Relaxed structures from a DFT study of these cases:
- an O vacancy with added H near the interface of amorphous Al2O3 on amorphous InGa3Zn2O8
- an O vacancy near the interface of amorphous Al2O3 on amorphous InGa3Zn2O8

They can include metastable forms and reference structures, such as a clean host or a free molecule. Learned potentials proposed many of the starting structures, and made any amorphous part.

A periodic cell (Al52Ga30HIn10O157Zn20, charge +1), relaxed in r2SCAN:
270
Lattice="11 0 0 0 11 0 0 0 25.3497" pbc="T T T"
O 7.872 9.339 0.228
Ga 8.237 3.793 0.328
O 0.206 9.878 0.292
In 2.566 4.012 0.559
Zn 3.55 0.697 0.679
Zn 7.537 0.302 0.76
Ga 5.697 5.879 0.85
O 3.79 5.672 1.004
Ga 9.557 9.051 0.987
Ga 3.15 7.418 1.113
O 8.851 5.388 1.232
In 10.859 6.11 1.198
O 1.342 7.696 1.194
O 5.964 3.082 1.251
O 2.96 2.303 1.697
O 9 2.744 1.68
O 3.235 10.069 1.698
O 0.359 0.888 1.837
Zn 10.945 2.803 1.752
Zn 1.358 10 1.935
O 6.227 0.24 2.221
O 8.946 10.529 2.163
O 0.84 4.443 2.292
O 9.812 7.732 2.343
Ga 6.052 1.998 2.642
O 5.965 5.654 2.756
Zn 8.22 6.361 2.822
O 3.939 7.84 2.767
O 7.22 8.007 3.097
Ga 10.207 0.348 3.246
Zn 8.673 3.627 3.316
Ga 3.818 9.823 3.43
Ga 2.831 1.997 3.482
Ga 5.593 7.362 3.514
In 7.274 10.001 3.542
O 0.325 9.804 3.632
Zn 4.818 4.537 3.778
O 4.65 2.51 3.861
O 0.969 6.695 3.886
Ga 10.705 8.025 3.949
O 7.258 2.386 3.995
O 2.832 0.304 4.096
Ga 1.282 4.793 4.069
O 9.996 1.87 4.322
O 8.693 5.2 4.336
Zn 2.792 7.102 4.422
O 5.378 9.654 4.401
O 1.744 2.921 4.588
O 3.14 5.167 4.602
O 8.703 10.678 4.931
O 2.91 8.902 5.057
Zn 1.565 10.333 5.131
Ga 8.314 1.508 5.275
O 5.056 7.207 5.264
Ga 5.532 2.442 5.545
O 5.927 4.263 5.557
O 10.005 7.964 5.621
O 0.534 4.689 5.819
Zn 10.705 2.907 5.891
Ga 4.544 8.862 6.045
O 6.651 1.096 6.131
In 7.822 4.975 6.252
Zn 4.806 5.735 6.404
O 8.754 2.858 6.546
In 2.445 3.827 6.523
Zn 10.755 6.322 6.583
O 4.088 2.445 6.723
In 9.139 9.549 6.707
O 0.512 10.289 6.686
O 4.53 10.457 7.03
O 7.095 9.145 7.196
O 0.969 2.43 7.445
O 1.368 7.06 7.416
Ga 6.318 10.788 7.447
O 9.216 5.729 7.513
O 6.309 5.983 7.649
O 3.607 5.073 7.744
Zn 1.509 0.549 7.78
Ga 0.862 8.734 7.757
O 4.194 8.069 7.857
O 8.846 0.231 8.105
Ga 4.46 1.931 8.44
In 8.055 2.214 8.523
O 10.13 8.81 8.468
O 6.142 1.19 8.715
Zn 2.884 6.689 8.686
Ga 3.861 9.809 8.737
In 6.189 7.816 8.764
O 3.164 0.765 8.913
O 2.002 9.601 8.859
Ga 5.491 4.827 8.98
O 7.163 4.005 9.12
Ga 0.396 2.739 9.211
Zn 8.814 5.123 9.279
O 9.683 3.23 9.546
O 5.545 9.737 9.603
O 0.252 0.887 9.734
O 4.527 3.306 9.658
O 1.632 3.969 9.811
Ga 9.598 10.943 9.807
Ga 9.513 7.908 9.927
O 4.886 6.299 9.967
O 7.784 7.338 9.985
Zn 1.913 0.072 10.373
O 10.059 6.237 10.42
Zn 6.33 0.26 10.574
O 8.229 1.028 10.58
O 2.097 6.95 10.578
Ga 3.103 3.362 10.806
O 9.812 9.481 10.99
In 0.77 5.408 11.182
O 3.049 9.806 11.251
O 2.477 1.765 11.496
In 9.19 2.617 11.675
Zn 7.887 6.315 11.726
Ga 4.482 6.363 11.764
Ga 2.222 8.307 11.847
O 5.338 1.05 12.045
O 3.551 4.687 12.032
O 0.041 3.544 12.055
O 8.222 4.464 12.13
O 6.119 6.894 12.423
Zn 3.699 0.183 12.476
O 10.312 1.072 12.808
Ga 1.087 1.568 12.755
Ga 9.888 9.124 12.843
O 3.52 7.489 12.937
O 8.549 7.835 12.981
O 0.675 8.364 12.975
O 0.706 5.674 13.289
O 1.996 0.058 13.443
Ga 6.204 1.894 13.387
Ga 6.783 8.254 13.517
O 8.05 2.127 13.617
O 6.005 3.701 13.666
O 6.599 10.046 13.749
Al 0.2 4.084 13.818
Zn 4.114 4.134 13.756
Al 7.857 4.097 13.817
O 1.413 2.799 14.024
Al 0.76 7.102 14.26
O 9.741 10.044 14.431
Ga 9.478 0.96 14.566
O 9.579 4.037 14.559
O 7.535 5.605 14.8
Al 3.78 7.517 14.761
O 4.231 5.724 14.994
O 5.548 1.384 15.102
O 5.798 7.629 15.074
O 3.423 9.309 15.07
Al 2.066 10.494 15.083
O 2.142 6.847 15.273
O 10.397 7.325 15.323
Al 6.513 10.867 15.277
O 3.339 3.456 15.511
Al 5.903 5.808 15.601
Al 8.837 6.528 15.672
Al 1.555 2.522 15.795
O 0.865 4.313 15.848
O 8.1 0.391 15.894
O 10.613 1.914 15.877
Al 2.568 5.159 15.852
Al 10.002 9.036 15.943
O 2.379 0.959 16.015
O 0.754 9.685 15.998
Al 4.851 2.725 16.148
O 8.31 8.233 16.056
Al 9.933 3.602 16.333
O 5.885 4.15 16.464
O 5.793 9.841 16.491
Al 6.633 8.243 16.687
Al 4.132 9.371 16.706
O 8.216 2.909 16.893
O 9.119 5.229 16.891
O 4.167 7.671 17.056
O 6.771 6.391 17.169
Al 7.44 4.463 17.271
Al 8.066 1.256 17.439
O 2.667 5.31 17.607
O 4.414 1.999 17.657
O 1.665 2.581 17.745
Al 1.269 9.663 17.714
O 3.021 10.226 17.654
Al 2.803 1.054 17.893
O 10.264 9.157 18.026
Al 2.975 6.982 18.149
O 10.464 3.511 18.166
O 1.521 7.996 18.187
O 6.636 0.697 18.333
Al 1.307 4.335 18.367
O 6.927 8.601 18.419
O 1.014 0.222 18.545
O 9.452 0.835 18.456
Al 0.03 1.809 18.477
O 0.274 5.784 18.634
Al 10.852 7.515 18.844
Al 9.605 5.089 18.878
Al 7.359 6.928 18.868
O 7.714 4.735 19.007
O 9.102 6.902 19.016
Al 5.225 1.643 19.215
Al 6.46 10.132 19.336
Al 9.515 10.26 19.316
O 3.505 0.988 19.661
O 4.85 9.375 19.723
O 3.562 6.752 19.792
O 1.941 4.19 20.113
O 6.12 6.424 20.069
O 0.541 1.885 20.199
O 5.987 3.036 20.185
O 8.013 10.057 20.222
Al 1.065 0.155 20.446
Al 6.576 4.724 20.408
O 5.799 0.553 20.631
O 9.9 4.775 20.619
O 0.205 7.718 20.573
O 2.235 9.775 20.606
Al 4.988 7.809 20.65
O 10.507 10.349 20.731
Al 3.902 10.548 20.681
Al 2.896 5.503 20.853
Al 1.265 2.998 21.292
Al 10.95 6.099 21.332
Al 6.607 1.911 21.529
Al 1.775 8.209 21.524
O 6.286 8.519 21.711
O 4.175 4.762 21.799
O 1.673 6.286 21.834
O 3.631 8.074 21.925
Al 7.643 9.54 21.89
O 8.318 2.306 22.016
O 7.397 4.844 21.999
O 1.064 0.38 22.249
Al 9.185 4.149 22.197
O 2.661 2.414 22.308
O 0.122 3.631 22.45
O 3.997 10.888 22.527
Al 10.671 10.185 22.554
O 9.862 6.094 22.694
O 9.16 9.053 22.675
Al 4.088 3.322 22.787
H 4.602 5.733 22.761
O 7.142 0.025 22.9
O 5.642 2.483 22.893
O 0.858 8.832 23.037
Al 2.515 0.766 23.067
Al 6.798 5.665 23.443
O 5.131 6.371 23.39
Al 8.471 1.261 23.467
Al 9.32 7.495 23.524
Al 4.247 7.957 23.535
Al 5.449 10.757 23.607
O 9.995 0.425 23.853
O 7.656 7.097 23.992
O 9.242 3.911 24.073
Al 0.014 3.858 24.168
O 5.442 9.066 24.271
O 4.029 3.407 24.534
O 2.089 0.495 24.717
O 2.905 8.03 24.673
O 6.621 4.552 24.822
Al 1.042 8.4 24.799
O 5.155 0.846 24.944
O 7.593 1.866 24.881
Al 5.73 2.617 24.858
O 0.966 5.089 24.988
O 10.288 7.671 24.987
Al 6.713 8.115 25.13
Al 0.367 0.71 25.229
O 0.434 2.504 25.169

A periodic cell (Al52Ga30HIn10O157Zn20, charge +1), relaxed in r2SCAN:
270
Lattice="11 0 0 0 11 0 0 0 25.3497" pbc="T T T"
O 7.862 9.354 0.195
O 0.202 9.951 0.241
Ga 8.314 3.823 0.253
In 2.518 3.934 0.426
Zn 7.466 0.287 0.698
Zn 3.593 0.643 0.659
Ga 5.78 5.955 0.784
Ga 9.558 9.086 0.929
O 3.698 5.772 1.048
Ga 3.187 7.878 1.124
O 5.876 3.053 1.249
O 8.944 5.405 1.163
In 10.941 6.18 1.2
O 1.35 7.827 1.206
O 2.987 2.279 1.645
O 9.02 2.769 1.63
O 3.25 9.916 1.64
Zn 10.945 2.866 1.687
O 0.353 0.949 1.784
Zn 1.327 10.075 1.912
H 3.722 5.689 2.015
O 8.928 10.55 2.133
O 6.181 0.193 2.194
O 0.892 4.457 2.248
O 9.811 7.77 2.308
Ga 6.021 1.959 2.619
O 5.868 5.624 2.725
Zn 8.277 6.359 2.751
O 3.97 7.813 2.818
Ga 10.187 0.393 3.192
O 7.251 7.95 3.189
Zn 8.652 3.577 3.297
Ga 2.823 2 3.434
Ga 3.835 9.782 3.449
In 7.278 9.973 3.506
Ga 5.621 7.303 3.565
O 0.301 9.849 3.606
Zn 4.87 4.467 3.847
O 2.772 0.26 3.934
O 4.636 2.449 3.877
O 0.951 6.713 3.854
Ga 10.694 8.061 3.919
O 7.242 2.333 3.964
Ga 1.28 4.792 4.031
O 9.958 1.881 4.301
O 8.632 5.171 4.283
O 5.392 9.649 4.417
O 3.132 5.17 4.499
Zn 2.759 7.1 4.489
O 1.742 2.902 4.559
O 8.679 10.66 4.923
O 2.923 8.915 5.068
Zn 1.557 10.343 5.103
Ga 8.279 1.476 5.273
O 5.048 7.173 5.306
Ga 5.495 2.374 5.571
O 5.905 4.206 5.587
O 9.992 7.969 5.589
O 0.5 4.682 5.76
Zn 10.661 2.909 5.883
Ga 4.572 8.852 6.068
O 6.634 1.06 6.155
In 7.812 4.949 6.221
O 8.721 2.838 6.54
In 2.397 3.798 6.498
Zn 4.786 5.702 6.467
Zn 10.741 6.325 6.547
O 4.039 2.414 6.721
In 9.093 9.522 6.692
O 0.513 10.307 6.661
O 4.52 10.45 7.043
O 7.053 9.106 7.183
O 1.355 7.086 7.348
O 0.935 2.426 7.429
O 9.21 5.697 7.476
Ga 6.31 10.764 7.517
O 3.479 5.082 7.691
O 6.301 5.913 7.686
Ga 0.844 8.75 7.727
Zn 1.498 0.544 7.786
O 4.191 8.052 7.882
O 8.79 0.196 8.11
Ga 4.437 1.936 8.444
O 10.113 8.797 8.44
In 8.059 2.206 8.537
O 6.127 1.222 8.726
Zn 2.829 6.676 8.671
Ga 3.844 9.799 8.747
In 6.178 7.79 8.779
O 1.984 9.595 8.849
O 3.149 0.764 8.924
Ga 5.582 4.807 9.09
Ga 0.404 2.725 9.213
O 7.22 3.987 9.236
Zn 8.859 5.119 9.27
O 9.697 3.215 9.544
O 4.513 3.328 9.642
O 5.573 9.766 9.557
O 0.248 0.865 9.705
O 1.63 3.953 9.826
Ga 9.585 10.936 9.806
Ga 9.52 7.904 9.922
O 4.904 6.281 9.993
O 7.795 7.312 9.97
Zn 1.905 0.065 10.385
O 10.098 6.236 10.379
Zn 6.322 0.28 10.589
O 8.227 1.029 10.579
O 2.103 6.934 10.578
Ga 3.1 3.355 10.821
O 9.819 9.474 10.978
In 0.77 5.391 11.207
O 3.056 9.792 11.236
O 2.467 1.754 11.502
In 9.183 2.619 11.689
Zn 7.877 6.318 11.74
Ga 4.475 6.361 11.79
Ga 2.221 8.296 11.853
O 3.552 4.676 12.043
O 5.324 1.044 12.059
O 0.03 3.535 12.081
O 8.232 4.475 12.147
O 6.114 6.91 12.422
Zn 3.69 0.163 12.496
O 10.302 1.047 12.802
Ga 1.074 1.555 12.769
Ga 9.886 9.126 12.842
O 3.512 7.487 12.952
O 8.538 7.851 12.957
O 0.666 8.349 12.97
O 0.696 5.661 13.299
O 1.982 0.035 13.448
Ga 6.204 1.877 13.406
Ga 6.781 8.252 13.542
O 8.05 2.119 13.621
O 6.006 3.688 13.661
Zn 4.118 4.12 13.771
Al 7.849 4.103 13.831
O 6.597 10.048 13.765
Al 0.19 4.077 13.864
O 1.402 2.782 14.036
Al 0.746 7.092 14.267
O 9.736 10.029 14.439
Ga 9.467 0.945 14.575
O 9.558 4.038 14.593
O 7.522 5.616 14.794
Al 3.778 7.518 14.794
O 4.228 5.717 14.993
O 5.543 1.371 15.114
O 5.795 7.628 15.084
O 3.422 9.32 15.069
Al 2.047 10.479 15.099
O 2.133 6.844 15.271
O 10.376 7.296 15.323
Al 6.508 10.854 15.304
O 3.334 3.443 15.515
Al 5.899 5.802 15.615
Al 8.819 6.499 15.712
Al 1.534 2.518 15.808
O 0.867 4.312 15.84
Al 2.567 5.156 15.847
O 8.098 0.382 15.909
O 10.583 1.914 15.875
Al 9.993 9.005 15.95
O 2.348 0.949 16.022
O 0.736 9.658 16.014
O 8.306 8.217 16.075
Al 4.839 2.708 16.163
Al 9.869 3.576 16.374
O 5.865 4.139 16.473
O 5.791 9.821 16.514
Al 6.637 8.224 16.726
Al 4.123 9.372 16.713
O 9.061 5.201 16.934
O 8.169 2.891 16.95
O 4.128 7.662 17.015
O 6.74 6.385 17.179
Al 7.384 4.443 17.354
Al 8.06 1.229 17.468
O 2.666 5.315 17.597
O 4.398 1.957 17.657
O 1.65 2.581 17.75
Al 1.231 9.633 17.744
O 2.988 10.204 17.652
Al 2.777 1.031 17.896
Al 2.959 6.988 18.143
O 10.276 9.131 18.076
O 10.428 3.483 18.184
O 1.495 7.971 18.227
O 6.63 0.651 18.336
Al 1.307 4.343 18.351
O 9.457 0.826 18.477
Al 0.026 1.812 18.516
O 6.948 8.563 18.452
O 1.009 0.223 18.556
O 0.234 5.737 18.612
Al 9.565 5.069 18.942
Al 7.348 6.858 18.92
Al 10.852 7.451 18.944
O 7.596 4.794 19.082
O 9.095 6.88 19.075
Al 5.217 1.591 19.21
Al 6.476 10.095 19.349
Al 9.539 10.251 19.329
O 3.48 0.96 19.669
O 4.846 9.368 19.689
O 3.56 6.807 19.776
O 6.006 2.954 20.145
O 2.012 4.239 20.074
O 6.073 6.48 20.108
O 0.587 1.904 20.227
O 8.04 10.073 20.23
Al 1.11 0.155 20.45
Al 6.249 4.731 20.514
O 5.79 0.499 20.63
O 2.235 9.743 20.609
O 9.867 4.697 20.667
O 0.276 7.513 20.669
Al 4.999 7.847 20.662
O 10.552 10.335 20.735
Al 3.904 10.516 20.68
Al 3.036 5.512 20.833
Al 1.414 3.02 21.246
Al 6.616 1.863 21.497
O 4.473 4.682 21.481
Al 0.132 5.823 21.506
Al 1.814 8.15 21.532
O 6.298 8.584 21.726
O 1.871 6.243 21.926
O 3.68 8.114 21.93
Al 7.679 9.573 21.896
O 8.309 2.345 21.964
O 7.273 4.881 22.023
Al 8.962 4.197 22.142
O 1.113 0.413 22.255
O 2.796 2.443 22.263
O 0.495 3.95 22.391
Al 10.708 10.201 22.547
O 4.016 10.899 22.511
Al 4.21 3.414 22.702
O 9.191 9.072 22.684
O 9.903 6.017 22.766
O 7.178 0.079 22.883
O 5.699 2.486 22.887
Al 2.58 0.814 23.047
O 0.875 8.843 23.018
Al 6.665 5.729 23.449
Al 8.505 1.361 23.453
Al 9.356 7.481 23.486
Al 4.258 7.925 23.546
Al 5.471 10.771 23.562
O 5.114 6.431 23.737
O 10.028 0.507 23.819
O 9.303 3.763 23.946
O 7.69 7.098 23.946
Al 0.068 3.982 24.062
O 5.426 9.118 24.276
O 4.079 3.512 24.464
O 2.13 0.552 24.704
O 2.893 8.14 24.655
Al 5.747 2.635 24.844
O 6.688 4.571 24.85
Al 1.034 8.457 24.772
O 5.172 0.857 24.917
O 7.596 1.899 24.881
O 0.985 5.179 24.977
O 10.306 7.712 24.969
Al 6.717 8.134 25.022
O 0.537 2.611 25.092
Al 0.393 0.785 25.164

A periodic cell (Al52Ga30HIn10O157Zn20, charge +1), relaxed in r2SCAN:
270
Lattice="11 0 0 0 11 0 0 0 25.3497" pbc="T T T"
Ga 8.329 3.825 0.212
O 7.879 9.369 0.181
O 0.252 9.935 0.253
In 2.626 3.996 0.445
Ga 5.627 5.903 0.528
Zn 7.448 0.313 0.698
Zn 3.624 0.677 0.666
Ga 9.581 9.13 0.9
O 8.928 5.434 1.107
O 3.814 5.647 1.066
O 5.92 3.111 1.207
In 10.924 6.168 1.175
Ga 3.161 7.408 1.15
O 1.363 7.763 1.232
O 2.975 2.313 1.648
O 9.058 2.803 1.596
Zn 10.993 2.872 1.634
O 3.247 10.084 1.718
O 0.38 0.958 1.778
Zn 1.363 10.009 1.913
O 8.928 10.583 2.11
O 6.18 0.268 2.21
O 0.812 4.491 2.273
O 9.81 7.826 2.285
Ga 5.986 2.041 2.605
Zn 8.282 6.514 2.579
O 3.895 7.806 2.825
O 5.879 5.624 3.073
O 7.177 7.999 3.075
Ga 10.192 0.435 3.153
Zn 8.658 3.599 3.25
Ga 2.758 1.994 3.425
Ga 3.784 9.823 3.457
In 7.256 10.011 3.479
H 6.709 5.327 3.552
O 0.292 9.881 3.6
Ga 5.55 7.466 3.652
O 4.577 2.515 3.845
Zn 4.559 4.512 3.85
O 7.212 2.411 3.935
O 0.853 6.727 3.885
Ga 10.648 8.113 3.926
O 2.822 0.322 4.105
Ga 1.164 4.802 4.053
O 8.305 5.228 4.153
O 9.905 1.905 4.279
Zn 2.673 7.13 4.442
O 5.363 9.536 4.374
O 1.677 2.92 4.541
O 2.973 5.205 4.641
O 8.623 10.686 4.918
O 2.85 8.923 5.074
Zn 1.517 10.385 5.124
Ga 8.204 1.503 5.231
O 4.983 7.184 5.381
Ga 5.402 2.41 5.553
O 5.809 4.22 5.622
O 9.906 7.997 5.577
O 0.362 4.669 5.759
Zn 10.596 2.87 5.9
O 6.53 1.05 6.053
Ga 4.444 8.822 6.12
In 7.719 4.953 6.208
O 8.637 2.848 6.517
In 2.314 3.82 6.497
Zn 4.712 5.691 6.514
Zn 10.672 6.353 6.534
O 3.956 2.417 6.716
In 9.058 9.57 6.692
O 0.447 10.321 6.662
O 4.448 10.433 7.049
O 7.028 9.144 7.214
O 0.886 2.417 7.427
O 9.128 5.712 7.437
O 1.27 7.101 7.36
Ga 6.236 10.787 7.436
O 3.38 5.088 7.715
O 6.247 5.925 7.712
Ga 0.785 8.771 7.734
Zn 1.482 0.543 7.786
O 4.116 8.059 7.944
O 8.814 0.249 8.089
Ga 4.404 1.957 8.431
In 8.039 2.215 8.537
O 10.057 8.837 8.458
O 6.101 1.224 8.67
Zn 2.752 6.678 8.678
In 6.139 7.811 8.795
O 1.927 9.641 8.833
Ga 3.802 9.811 8.804
O 3.132 0.779 8.941
Ga 5.582 4.819 9.127
Ga 0.383 2.728 9.218
Zn 8.838 5.131 9.243
O 7.21 3.991 9.257
O 9.679 3.234 9.536
O 4.503 3.337 9.641
O 5.527 9.765 9.594
O 0.224 0.884 9.734
O 1.612 3.952 9.83
Ga 9.574 10.932 9.788
Ga 9.483 7.919 9.934
O 4.899 6.287 10.021
O 7.762 7.323 9.981
Zn 1.872 0.083 10.396
O 10.07 6.242 10.355
Zn 6.315 0.279 10.56
O 8.211 1.03 10.565
O 2.052 6.942 10.57
Ga 3.088 3.365 10.821
O 9.806 9.484 10.986
In 0.734 5.392 11.199
O 3.041 9.79 11.201
O 2.471 1.759 11.507
In 9.182 2.61 11.681
Zn 7.879 6.307 11.739
Ga 4.491 6.353 11.813
Ga 2.216 8.293 11.843
O 5.332 1.041 12.047
O 3.556 4.675 12.049
O 0.026 3.53 12.077
O 8.242 4.468 12.15
O 6.128 6.892 12.449
Zn 3.695 0.161 12.467
O 10.31 1.042 12.802
Ga 1.081 1.549 12.771
Ga 9.893 9.127 12.845
O 3.516 7.495 12.942
O 8.555 7.841 12.957
O 0.674 8.349 12.971
O 0.693 5.659 13.294
O 1.997 0.025 13.436
Ga 6.215 1.865 13.397
Ga 6.803 8.248 13.546
O 8.06 2.111 13.617
O 6.017 3.677 13.66
Zn 4.13 4.105 13.768
Al 7.862 4.091 13.832
O 6.619 10.044 13.765
Al 0.197 4.071 13.855
O 1.413 2.781 14.031
Al 0.759 7.088 14.263
O 9.755 10.025 14.444
Ga 9.483 0.94 14.575
O 9.573 4.025 14.593
O 7.54 5.605 14.796
Al 3.792 7.512 14.784
O 4.246 5.713 14.983
O 5.561 1.364 15.109
O 5.812 7.623 15.086
O 3.441 9.311 15.063
Al 2.067 10.471 15.089
O 2.15 6.835 15.261
O 10.395 7.29 15.326
Al 6.529 10.85 15.302
O 3.352 3.437 15.511
Al 5.916 5.798 15.612
Al 8.837 6.493 15.71
Al 1.554 2.51 15.804
O 0.886 4.305 15.846
Al 2.586 5.151 15.843
O 8.118 0.378 15.907
O 10.606 1.905 15.874
O 2.369 0.941 16.012
Al 10.014 8.998 15.953
O 0.761 9.649 16.008
O 8.325 8.212 16.069
Al 4.861 2.703 16.155
Al 9.896 3.57 16.371
O 5.885 4.134 16.47
O 5.812 9.815 16.512
Al 6.657 8.218 16.722
Al 4.146 9.363 16.704
O 8.194 2.885 16.945
O 9.089 5.196 16.93
O 4.152 7.655 17.016
O 6.766 6.378 17.174
Al 7.411 4.438 17.341
Al 8.088 1.223 17.465
O 4.423 1.946 17.647
O 2.694 5.31 17.593
O 3.016 10.195 17.646
O 1.676 2.571 17.745
Al 1.258 9.624 17.734
Al 2.804 1.022 17.888
Al 2.985 6.982 18.146
O 10.3 9.122 18.068
O 10.455 3.474 18.18
O 1.521 7.965 18.223
O 6.658 0.639 18.328
Al 1.333 4.336 18.341
O 6.977 8.557 18.446
O 9.484 0.817 18.476
Al 0.053 1.802 18.512
O 1.037 0.21 18.552
O 0.262 5.731 18.602
Al 9.595 5.061 18.934
Al 7.377 6.853 18.913
Al 10.883 7.443 18.943
O 7.629 4.782 19.069
O 9.124 6.872 19.078
Al 5.246 1.576 19.196
Al 6.508 10.084 19.345
Al 9.571 10.241 19.327
O 3.512 0.946 19.66
O 4.883 9.351 19.703
O 3.579 6.807 19.783
O 6.041 2.937 20.125
O 2.044 4.23 20.065
O 6.092 6.46 20.084
O 0.616 1.889 20.222
O 8.071 10.063 20.228
Al 1.147 0.138 20.445
Al 6.29 4.713 20.48
O 5.822 0.483 20.62
O 2.279 9.727 20.615
O 9.912 4.681 20.656
O 0.32 7.499 20.667
Al 5.033 7.829 20.667
O 10.591 10.313 20.729
Al 3.942 10.51 20.679
Al 3.069 5.498 20.829
Al 1.445 3.009 21.234
Al 6.66 1.844 21.474
O 4.515 4.675 21.474
Al 0.171 5.81 21.501
Al 1.859 8.131 21.537
O 6.358 8.525 21.721
O 1.909 6.226 21.929
Al 7.717 9.545 21.892
O 8.351 2.319 21.955
O 7.328 4.873 21.973
O 3.726 8.082 21.957
Al 9.011 4.172 22.127
O 1.147 0.399 22.247
O 2.829 2.423 22.235
O 0.533 3.942 22.381
Al 10.754 10.181 22.545
O 4.053 10.887 22.511
Al 4.247 3.385 22.671
O 9.237 9.056 22.673
O 9.938 6.015 22.751
O 7.213 0.05 22.877
O 5.732 2.454 22.853
Al 2.612 0.803 23.04
O 0.935 8.831 23.033
Al 8.541 1.323 23.442
Al 6.731 5.732 23.383
Al 9.4 7.473 23.48
Al 4.274 7.912 23.585
Al 5.503 10.765 23.568
O 10.064 0.471 23.818
O 5.166 6.41 23.788
O 9.348 3.77 23.928
O 7.727 7.095 23.937
Al 0.119 3.961 24.058
O 5.459 9.104 24.267
O 4.121 3.487 24.427
O 2.171 0.537 24.694
O 6.716 4.53 24.737
O 2.932 8.048 24.725
Al 5.793 2.64 24.802
Al 1.095 8.437 24.792
O 5.223 0.858 24.921
O 7.634 1.896 24.856
O 1.022 5.159 24.987
O 10.34 7.717 24.963
Al 6.755 8.131 25.02
O 0.558 2.582 25.064
Al 0.441 0.772 25.163
